Relaxed crystal structures

Zr3Al3C5 (R3m), relaxed in r2SCAN:
{"group": "R3m", "cell": {"a": 3.346, "c": 41.694}, "sites": [["Zr", "3a", 0, 0, 0.1663], ["Zr", "3a", 0, 0, 0.8967], ["Zr", "3a", 0, 0, 0.6265], ["Al", "3a", 0, 0, 0.3471], ["Al", "3a", 0, 0, 0.0576], ["Al", "3a", 0, 0, 0.4448], ["C", "3a", 0, 0, -0.0007], ["C", "3a", 0, 0, 0.396], ["C", "3a", 0, 0, 0.797], ["C", "3a", 0, 0, 0.5305], ["C", "3a", 0, 0, 0.2637]]}

ZrC (P63/mmc), relaxed in r2SCAN:
{"group": "P6_3/mmc", "cell": {"a": 3.315, "c": 11.338}, "sites": [["Zr", "4f", "1/3", "2/3", 0.1196], ["C", "2a", 0, 0, 0], ["C", "2d", "1/3", "2/3", 0.75]]}

Zr2Al2C3 (R-3m), relaxed in r2SCAN:
{"group": "R-3m", "cell": {"a": 3.389, "c": 25.777}, "sites": [["Zr", "6c", 0, 0, 0.3812], ["Al", "6c", 0, 0, 0.1332], ["C", "3a", 0, 0, 0], ["C", "6c", 0, 0, 0.2169]]}

ZrSiC2 (P3m1), relaxed in r2SCAN:
{"group": "P3m1", "cell": {"a": 3.241, "c": 10.62}, "sites": [["C", "1a", 0, 0, 0], ["Si", "1b", "1/3", "2/3", 0.0667], ["C", "1b", "1/3", "2/3", 0.24], ["Si", "1c", "2/3", "1/3", 0.3017], ["C", "1c", "2/3", "1/3", 0.4721], ["Zr", "1a", 0, 0, 0.5714], ["C", "1b", "1/3", "2/3", 0.7267], ["Zr", "1c", "2/3", "1/3", 0.8347]]}

Zr3Al3C5 (P-6m2), relaxed in r2SCAN:
{"group": "P-6m2", "cell": {"a": 3.344, "c": 13.853}, "sites": [["Zr", "1a", 0, 0, 0], ["C", "2h", "1/3", "2/3", 0.1023], ["Zr", "2i", "2/3", "1/3", 0.1914], ["C", "2g", 0, 0, 0.3053], ["Al", "2h", "1/3", "2/3", 0.355], ["C", "1d", "1/3", "2/3", 0.5], ["Al", "1b", 0, 0, 0.5]]}

Zr3Al3C5 (P-6m2), relaxed in PBEsol:
{"group": "P-6m2", "cell": {"a": 3.331, "c": 13.751}, "sites": [["Zr", "1a", 0, 0, 0], ["C", "2h", "1/3", "2/3", 0.1011], ["Zr", "2i", "2/3", "1/3", 0.1906], ["C", "2g", 0, 0, 0.3032], ["Al", "2h", "1/3", "2/3", 0.3536], ["C", "1d", "1/3", "2/3", 0.5], ["Al", "1b", 0, 0, 0.5]]}
